Relaxed structures from a DFT study of the reaction AlH3(N(CH3)3)* → AlH3* + N(CH3)3* on Al/Ni-terminated NiAl(110) precovered with 6.4 Cl per nm²

They can include metastable forms and reference structures, such as a clean host or a free molecule. Learned potentials proposed many of the starting structures, and made any amorphous part.

A slab (Al32Cl6Ni32), relaxed in rev-vdW-DF2 with the first 32 atoms held:
70
Lattice="9.9787 0 0 -3.3262 9.408 0 0 0 25" pbc="T T F"
Ni 0 0 6
Al 2.495 0 6
Ni 4.989 0 6
Al 7.484 0 6
Al -0.832 2.352 6
Ni 1.663 2.352 6
Al 4.158 2.352 6
Ni 6.652 2.352 6
Ni -1.663 4.704 6
Al 0.832 4.704 6
Ni 3.326 4.704 6
Al 5.821 4.704 6
Al -2.495 7.056 6
Ni 0 7.056 6
Al 2.495 7.056 6
Ni 4.989 7.056 6
Al 0.832 1.176 8.037
Ni 3.326 1.176 8.037
Al 5.821 1.176 8.037
Ni 8.316 1.176 8.037
Ni 0 3.528 8.037
Al 2.495 3.528 8.037
Ni 4.989 3.528 8.037
Al 7.484 3.528 8.037
Al -0.832 5.88 8.037
Ni 1.663 5.88 8.037
Al 4.158 5.88 8.037
Ni 6.653 5.88 8.037
Ni -1.663 8.232 8.037
Al 0.832 8.232 8.037
Ni 3.326 8.232 8.037
Al 5.821 8.232 8.037
Al 2.494 0 9.987
Al 7.483 0.001 10.018
Al 4.152 2.338 10.015
Al 9.135 2.361 10.023
Al 0.832 4.704 10.033
Al 5.821 4.704 10.046
Al 2.506 7.048 10.023
Al -2.49 7.071 10.014
Ni 0.02 0.021 10.108
Ni 6.656 2.341 10.125
Ni 1.625 2.362 10.054
Ni -1.67 4.73 10.139
Ni 3.332 4.678 10.138
Ni 0.037 7.045 10.051
Ni 4.984 7.068 10.122
Ni 1.643 9.391 10.106
Ni 3.288 1.128 11.91
Ni 8.278 1.198 11.914
Ni 0.04 3.482 11.93
Ni 4.918 3.491 11.922
Ni 1.621 5.93 11.931
Ni 6.722 5.921 11.921
Ni 3.359 8.211 11.915
Ni -1.631 8.283 11.912
Al 0.872 1.172 12.222
Al 5.793 1.162 12.175
Al 2.494 3.465 12.183
Al 7.472 3.545 12.188
Al -0.833 5.946 12.183
Al 4.167 5.865 12.186
Al 0.786 8.239 12.216
Al 5.842 8.247 12.171
Cl 9.272 0.63 14.012
Cl 5.965 2.947 14.005
Cl -0.821 4.322 13.985
Cl 2.481 5.088 13.986
Cl 5.674 6.471 14.005
Cl 2.365 8.796 14.011
